Relaxed structures: R3m InSe(0001) on I-42d CuGaSe2(101)

8 cells of InSe(0001) on 3 of CuGaSe2(101), with [10-10] along [11-1]; the film is strained by −2.5% and −5.0% in the plane and +2.5% along its normal. The learned potential PET-MAD placed the film on the substrate, for up to three pairs of terminations. DFT then relaxed up to 6 Å on each side of the interface, with the rest of the substrate held and the rest of the film rigid, and the same atoms of each slab alone.

The interface (30 Cu, 30 Ga, 48 In and 108 Se atoms), relaxed in r2SCAN+rVV10:
216
Lattice="-2.7971 6.1885 0 -13.9858 -6.1885 0 0 0 64" pbc="T T F"
Se -15.368 -0.883 7.349
Se -9.774 -0.883 7.349
Se -4.179 -0.883 7.349
Se -12.672 -3.274 8.36
Se -9.874 2.914 8.36
Se -4.28 2.914 8.36
Ga -14.379 0.838 8.538
Ga -8.784 0.838 8.538
Ga -3.19 0.838 8.538
Ga -11.201 -1.532 9.134
Ga -5.606 -1.532 9.134
Ga -2.809 4.657 9.134
Se -12.502 0.423 9.913
Se -6.907 0.423 9.913
Se -1.313 0.423 9.913
Cu -13.873 -3.852 10.354
Cu -11.076 2.336 10.354
Cu -5.482 2.336 10.354
Se -15.382 -2.083 11.051
Se -9.787 -2.083 11.051
Se -6.99 4.105 11.051
Cu -14.018 -0.21 11.666
Cu -8.424 -0.21 11.666
Cu -2.829 -0.21 11.666
Se -12.592 -4.522 12.285
Se -9.795 1.666 12.285
Se -4.201 1.666 12.285
Ga -11.189 -2.662 12.926
Ga -8.392 3.527 12.926
Ga -2.797 3.527 12.926
Se -12.609 -0.798 13.55
Se -7.015 -0.798 13.55
Se -4.217 5.39 13.55
Ga -13.986 -5.124 14.173
Ga -11.189 1.065 14.173
Ga -5.594 1.065 14.173
Se -9.79 -3.251 14.816
Se -6.993 2.938 14.816
Se -1.399 2.938 14.816
Cu -13.986 -1.397 15.421
Cu -8.392 -1.397 15.421
Cu -5.594 4.791 15.421
Se -15.363 0.466 16.045
Se -9.768 0.466 16.045
Se -4.174 0.466 16.045
Cu -11.189 -3.859 16.669
Cu -8.392 2.329 16.669
Cu -2.797 2.329 16.669
Se -12.587 -2.006 17.273
Se -6.993 -2.006 17.273
Se -4.196 4.183 17.273
Ga -11.189 -0.133 17.916
Ga -5.594 -0.133 17.916
Ga -2.797 6.055 17.916
Se -12.609 1.73 18.54
Se -7.014 1.73 18.54
Se -1.42 1.73 18.54
Ga -13.986 -2.595 19.164
Ga -8.392 -2.595 19.164
Ga -5.594 3.593 19.164
Se -15.384 -0.722 19.807
Se -9.79 -0.722 19.807
Se -4.196 -0.722 19.807
Cu -13.986 1.131 20.411
Cu -8.392 1.131 20.411
Cu -2.797 1.131 20.411
Se -12.566 -3.194 21.035
Se -9.768 2.994 21.035
Se -4.174 2.994 21.035
Cu -11.189 -1.331 21.659
Cu -5.594 -1.331 21.659
Cu -2.797 4.858 21.659
Se -12.587 0.523 22.263
Se -6.993 0.523 22.263
Se -1.399 0.523 22.263
Ga -13.986 -3.793 22.906
Ga -11.189 2.396 22.906
Ga -5.594 2.396 22.906
Se -15.406 -1.93 23.53
Se -9.812 -1.93 23.53
Se -7.014 4.259 23.53
Ga -13.986 -0.066 24.154
Ga -8.392 -0.066 24.154
Ga -2.797 -0.066 24.154
Se -12.587 -4.382 24.797
Se -9.79 1.806 24.797
Se -4.196 1.806 24.797
Cu -11.189 -2.529 25.401
Cu -8.392 3.66 25.401
Cu -2.797 3.66 25.401
Se -12.566 -0.665 26.025
Se -6.971 -0.665 26.025
Se -4.174 5.523 26.025
Cu -13.983 -5.004 26.644
Cu -5.62 1.211 26.627
Cu -11.168 1.176 26.653
Se -9.747 -3.135 27.215
Se -6.978 3.091 27.233
Se -1.384 3.054 27.216
Ga -13.974 -1.289 27.896
Ga -8.36 -1.291 27.922
Ga -5.587 4.941 27.919
Se -15.357 0.619 28.481
Se -9.727 0.631 28.484
Se -4.19 0.648 28.454
Ga -11.063 -3.752 29.14
Ga -2.756 2.514 29.132
Ga -8.272 2.481 29.177
Se -12.463 -1.828 29.747
Se -4.135 4.421 29.815
Se -6.957 -1.852 29.851
Cu -5.882 0.279 29.985
Cu -11.445 0.357 29.991
Cu -0.309 0.434 30.012
Cu -14.007 -3.131 30.757
Se -7.19 1.797 31.141
Se -12.897 1.707 31.162
Se -1.812 1.79 31.171
Cu -8.458 -2.893 31.288
Cu -5.377 3.175 31.339
Se -8.671 -2.529 33.84
Se -5.204 -1.022 33.846
Se -4.856 2.868 33.808
Se -12.243 -4.103 33.908
Se -15.34 -1.766 33.871
Se -11.841 -0.277 33.897
Se -8.419 1.294 34.046
Se -1.696 0.473 34.059
In -9.979 -4.388 35.192
In -6.114 1.017 35.223
In -2.638 2.604 35.235
In -6.497 -2.785 35.289
In -13.152 -2.071 35.271
In -9.676 -0.565 35.318
In -16.223 0.232 35.315
In -5.836 4.832 35.285
In -9.977 -4.381 38.014
In -13.131 -2.063 38.046
In -6.122 1.032 38.028
In -2.64 2.586 38.032
In -13.467 -5.934 38.065
In -6.487 -2.827 38.055
In -2.993 -1.304 38.056
In -9.636 -0.531 38.069
Se -12.197 -4.104 39.395
Se -8.7 -2.556 39.395
Se -15.344 -1.783 39.395
Se -5.204 -1.009 39.395
Se -11.847 -0.236 39.395
Se -1.708 0.538 39.395
Se -8.351 1.311 39.395
Se -4.854 2.858 39.395
Se -14.403 -3.837 42.553
Se -10.907 -2.29 42.553
Se -7.411 -0.743 42.553
Se -14.054 0.03 42.553
Se -3.914 0.804 42.553
Se -10.557 1.577 42.553
Se -7.061 3.124 42.553
Se -3.564 4.672 42.553
In -12.187 -4.12 43.903
In -8.69 -2.573 43.903
In -15.333 -1.799 43.903
In -5.194 -1.026 43.903
In -11.837 -0.252 43.903
In -1.697 0.521 43.903
In -8.341 1.295 43.903
In -4.844 2.842 43.903
In -12.194 -4.128 46.682
In -8.698 -2.58 46.682
In -15.341 -1.807 46.682
In -5.201 -1.033 46.682
In -11.844 -0.26 46.682
In -1.705 0.514 46.682
In -8.348 1.287 46.682
In -4.851 2.834 46.682
Se -14.411 -3.846 48.034
Se -10.915 -2.299 48.034
Se -7.418 -0.752 48.034
Se -14.062 0.022 48.034
Se -3.922 0.796 48.034
Se -10.565 1.569 48.034
Se -7.069 3.116 48.034
Se -3.572 4.663 48.034
Se -13.471 -5.9 51.192
Se -9.975 -4.353 51.192
Se -6.478 -2.806 51.192
Se -13.121 -2.033 51.192
Se -2.982 -1.259 51.192
Se -9.625 -0.485 51.192
Se -6.129 1.062 51.192
Se -2.632 2.609 51.192
In -14.401 -3.862 52.542
In -10.905 -2.315 52.542
In -7.408 -0.768 52.542
In -14.051 0.005 52.542
In -3.912 0.779 52.542
In -10.555 1.552 52.542
In -7.059 3.1 52.542
In -3.562 4.647 52.542
In -14.389 -3.858 55.32
In -10.892 -2.311 55.32
In -7.396 -0.764 55.32
In -14.039 0.01 55.32
In -3.9 0.783 55.32
In -10.543 1.557 55.32
In -7.046 3.104 55.32
In -3.55 4.651 55.32
Se -13.458 -5.898 56.671
Se -9.961 -4.351 56.671
Se -6.465 -2.804 56.671
Se -13.108 -2.031 56.671
Se -2.969 -1.257 56.671
Se -9.612 -0.484 56.671
Se -6.115 1.063 56.671
Se -2.619 2.611 56.671

The strained slab of R3m InSe(0001) alone (48 In and 48 Se atoms), relaxed in r2SCAN+rVV10:
96
Lattice="-2.7971 6.1885 0 -13.9858 -6.1885 0 0 0 35.84" pbc="T T F"
Se -12.188 -4.096 6.546
Se -8.692 -2.549 6.546
Se -15.335 -1.776 6.546
Se -5.196 -1.002 6.546
Se -11.839 -0.229 6.546
Se -1.699 0.545 6.546
Se -8.342 1.318 6.546
Se -4.846 2.866 6.546
In -13.469 -5.925 7.897
In -9.972 -4.378 7.897
In -6.476 -2.831 7.897
In -13.119 -2.057 7.897
In -2.979 -1.284 7.897
In -9.623 -0.51 7.897
In -6.126 1.037 7.897
In -2.63 2.584 7.897
In -13.478 -5.924 10.672
In -9.982 -4.377 10.672
In -6.485 -2.83 10.672
In -13.129 -2.056 10.672
In -2.989 -1.282 10.672
In -9.632 -0.509 10.672
In -6.136 1.038 10.672
In -2.639 2.585 10.672
Se -12.2 -4.094 12.018
Se -8.703 -2.547 12.018
Se -15.347 -1.773 12.018
Se -5.207 -0.999 12.018
Se -11.85 -0.226 12.018
Se -1.71 0.548 12.018
Se -8.354 1.321 12.018
Se -4.857 2.868 12.018
Se -14.406 -3.828 15.177
Se -10.91 -2.28 15.177
Se -7.413 -0.733 15.177
Se -14.057 0.04 15.177
Se -3.917 0.814 15.177
Se -10.56 1.587 15.177
Se -7.064 3.134 15.177
Se -3.567 4.682 15.177
In -12.19 -4.11 16.526
In -8.693 -2.563 16.526
In -15.336 -1.79 16.526
In -5.197 -1.016 16.526
In -11.84 -0.242 16.526
In -1.7 0.531 16.526
In -8.343 1.305 16.526
In -4.847 2.852 16.526
In -12.197 -4.118 19.305
In -8.7 -2.57 19.305
In -15.344 -1.797 19.305
In -5.204 -1.023 19.305
In -11.847 -0.25 19.305
In -1.708 0.524 19.305
In -8.351 1.297 19.305
In -4.854 2.844 19.305
Se -14.414 -3.836 20.657
Se -10.918 -2.289 20.657
Se -7.421 -0.742 20.657
Se -14.065 0.032 20.657
Se -3.925 0.806 20.657
Se -10.568 1.579 20.657
Se -7.072 3.126 20.657
Se -3.575 4.673 20.657
Se -13.474 -5.89 23.815
Se -9.977 -4.343 23.815
Se -6.481 -2.796 23.815
Se -13.124 -2.022 23.815
Se -2.985 -1.249 23.815
Se -9.628 -0.475 23.815
Se -6.131 1.072 23.815
Se -2.635 2.619 23.815
In -14.404 -3.852 25.165
In -10.908 -2.305 25.165
In -7.411 -0.758 25.165
In -14.054 0.015 25.165
In -3.915 0.789 25.165
In -10.558 1.563 25.165
In -7.061 3.11 25.165
In -3.565 4.657 25.165
In -14.392 -3.848 27.943
In -10.895 -2.301 27.943
In -7.399 -0.754 27.943
In -14.042 0.02 27.943
In -3.902 0.793 27.943
In -10.546 1.567 27.943
In -7.049 3.114 27.943
In -3.553 4.661 27.943
Se -13.461 -5.888 29.294
Se -9.964 -4.341 29.294
Se -6.468 -2.794 29.294
Se -13.111 -2.021 29.294
Se -2.971 -1.247 29.294
Se -9.615 -0.474 29.294
Se -6.118 1.074 29.294
Se -2.622 2.621 29.294

The interface (30 Cu, 30 Ga, 48 In and 108 Se atoms), relaxed in r2SCAN+rVV10:
216
Lattice="-2.7971 6.1885 0 -13.9858 -6.1885 0 0 0 64" pbc="T T F"
Se -12.968 1.667 7.176
Se -7.374 1.667 7.176
Se -1.78 1.667 7.176
Cu -14.066 -5.806 7.866
Cu -11.269 0.382 7.866
Cu -5.675 0.382 7.866
Cu -14.308 -3.24 8.462
Cu -8.714 -3.24 8.462
Cu -5.917 2.949 8.462
Se -15.28 -0.962 8.759
Se -9.686 -0.962 8.759
Se -4.092 -0.962 8.759
Ga -13.901 1.01 9.268
Ga -8.307 1.01 9.268
Ga -2.712 1.01 9.268
Se -12.566 -3.348 10.012
Se -9.768 2.841 10.012
Se -4.174 2.84 10.012
Ga -11.184 -1.436 10.609
Ga -5.59 -1.436 10.609
Ga -2.793 4.752 10.609
Se -12.591 0.419 11.248
Se -6.996 0.419 11.248
Se -1.402 0.419 11.248
Cu -13.991 -3.923 11.851
Cu -11.194 2.265 11.851
Cu -5.6 2.265 11.851
Se -15.363 -2.063 12.475
Se -9.768 -2.063 12.475
Se -6.971 4.126 12.475
Cu -13.986 -0.2 13.098
Cu -8.392 -0.199 13.098
Cu -2.797 -0.199 13.098
Se -12.587 -4.535 13.703
Se -9.79 1.654 13.703
Se -4.196 1.654 13.703
Ga -11.189 -2.662 14.346
Ga -8.392 3.527 14.346
Ga -2.797 3.527 14.346
Se -12.609 -0.798 14.97
Se -7.015 -0.798 14.97
Se -4.217 5.39 14.97
Ga -13.986 -5.124 15.593
Ga -11.189 1.065 15.593
Ga -5.594 1.065 15.593
Se -9.79 -3.251 16.236
Se -6.993 2.938 16.236
Se -1.399 2.938 16.236
Cu -13.986 -1.397 16.841
Cu -8.392 -1.397 16.841
Cu -5.594 4.791 16.841
Se -15.363 0.466 17.465
Se -9.768 0.466 17.465
Se -4.174 0.466 17.465
Cu -11.189 -3.859 18.088
Cu -8.392 2.329 18.088
Cu -2.797 2.329 18.088
Se -12.587 -2.006 18.693
Se -6.993 -2.006 18.693
Se -4.196 4.183 18.693
Ga -11.189 -0.133 19.336
Ga -5.594 -0.133 19.336
Ga -2.797 6.055 19.336
Se -12.609 1.73 19.96
Se -7.014 1.73 19.96
Se -1.42 1.73 19.96
Ga -13.986 -2.595 20.584
Ga -8.392 -2.595 20.584
Ga -5.594 3.593 20.584
Se -15.384 -0.722 21.227
Se -9.79 -0.722 21.227
Se -4.196 -0.722 21.227
Cu -13.986 1.131 21.831
Cu -8.392 1.131 21.831
Cu -2.797 1.131 21.831
Se -12.566 -3.194 22.455
Se -9.768 2.994 22.455
Se -4.174 2.994 22.455
Cu -11.189 -1.331 23.079
Cu -5.594 -1.331 23.079
Cu -2.797 4.858 23.079
Se -12.587 0.523 23.683
Se -6.993 0.523 23.683
Se -1.399 0.523 23.683
Ga -13.986 -3.793 24.326
Ga -11.189 2.396 24.326
Ga -5.594 2.396 24.326
Se -15.406 -1.93 24.95
Se -9.812 -1.93 24.95
Se -7.014 4.259 24.95
Ga -13.986 -0.066 25.574
Ga -8.392 -0.066 25.574
Ga -2.797 -0.066 25.574
Se -12.583 -4.389 26.215
Se -9.791 1.794 26.215
Se -4.191 1.799 26.215
Cu -8.426 3.669 26.845
Cu -11.216 -2.516 26.858
Cu -2.821 3.67 26.858
Se -12.574 -0.625 27.444
Se -6.977 -0.629 27.44
Se -4.181 5.558 27.446
Cu -13.841 -5.065 28.159
Cu -11.038 1.123 28.169
Cu -5.438 1.116 28.165
Se -15.268 -3.149 28.591
Se -9.67 -3.15 28.586
Se -6.886 3.021 28.568
Ga -2.804 -1.212 29.345
Ga -13.992 -1.174 29.353
Ga -8.388 -1.18 29.352
Ga -11.556 -3.552 29.947
Ga -8.764 2.622 29.941
Ga -3.178 2.597 29.93
Se -9.851 0.55 30.169
Se -4.259 0.522 30.16
Se -15.453 0.565 30.164
Se -12.491 -1.772 31.088
Se -6.92 -1.808 31.103
Se -4.161 4.32 31.11
Se -13.593 0.947 34.044
Se -6.621 4.057 34.05
Se -13.975 -2.921 34.094
Se -10.44 -1.373 34.066
Se -6.963 0.206 34.071
Se -3.452 1.734 34.057
Se -10.102 2.485 34.095
Se -3.1 5.63 34.116
In -11.732 -3.205 35.407
In -8.229 -1.644 35.419
In -14.865 -0.864 35.437
In -4.739 -0.093 35.409
In -11.387 0.656 35.425
In -7.881 2.235 35.437
In -4.401 3.772 35.405
In -1.265 1.461 35.461
In -11.737 -3.193 38.195
In -8.241 -1.643 38.199
In -14.882 -0.869 38.207
In -4.745 -0.096 38.197
In -11.392 0.673 38.202
In -1.253 1.45 38.217
In -7.891 2.225 38.207
In -4.397 3.769 38.192
Se -13.956 -2.909 39.548
Se -10.46 -1.361 39.548
Se -6.963 0.186 39.548
Se -13.606 0.959 39.548
Se -3.467 1.733 39.548
Se -10.11 2.506 39.548
Se -6.614 4.053 39.548
Se -3.117 5.601 39.548
Se -13.016 -4.963 42.707
Se -9.519 -3.416 42.707
Se -6.023 -1.869 42.707
Se -12.666 -1.095 42.707
Se -2.527 -0.322 42.707
Se -9.17 0.452 42.707
Se -5.673 1.999 42.707
Se -2.177 3.546 42.707
In -13.946 -2.925 44.056
In -10.449 -1.378 44.056
In -6.953 0.169 44.056
In -13.596 0.943 44.056
In -3.457 1.716 44.056
In -10.1 2.49 44.056
In -6.603 4.037 44.056
In -3.107 5.584 44.056
In -13.953 -2.933 46.836
In -10.457 -1.386 46.836
In -6.96 0.162 46.836
In -13.604 0.935 46.836
In -3.464 1.709 46.836
In -10.107 2.482 46.836
In -6.611 4.029 46.836
In -3.114 5.576 46.836
Se -13.024 -4.971 48.187
Se -9.527 -3.424 48.187
Se -6.031 -1.877 48.187
Se -12.674 -1.104 48.187
Se -2.534 -0.33 48.187
Se -9.178 0.443 48.187
Se -5.681 1.99 48.187
Se -2.185 3.538 48.187
Se -11.734 -3.158 51.346
Se -8.237 -1.611 51.346
Se -14.881 -0.838 51.346
Se -4.741 -0.064 51.346
Se -11.384 0.71 51.346
Se -1.244 1.483 51.346
Se -7.888 2.257 51.346
Se -4.391 3.804 51.346
In -13.013 -4.988 52.695
In -9.517 -3.441 52.695
In -6.021 -1.894 52.695
In -12.664 -1.12 52.695
In -2.524 -0.347 52.695
In -9.167 0.427 52.695
In -5.671 1.974 52.695
In -2.175 3.521 52.695
In -13.001 -4.984 55.473
In -9.505 -3.437 55.473
In -6.008 -1.89 55.473
In -12.652 -1.116 55.473
In -2.512 -0.343 55.473
In -9.155 0.431 55.473
In -5.659 1.978 55.473
In -2.162 3.525 55.473
Se -11.721 -3.156 56.824
Se -8.224 -1.609 56.824
Se -14.867 -0.836 56.824
Se -4.728 -0.062 56.824
Se -11.371 0.711 56.824
Se -1.231 1.485 56.824
Se -7.875 2.259 56.824
Se -4.378 3.806 56.824
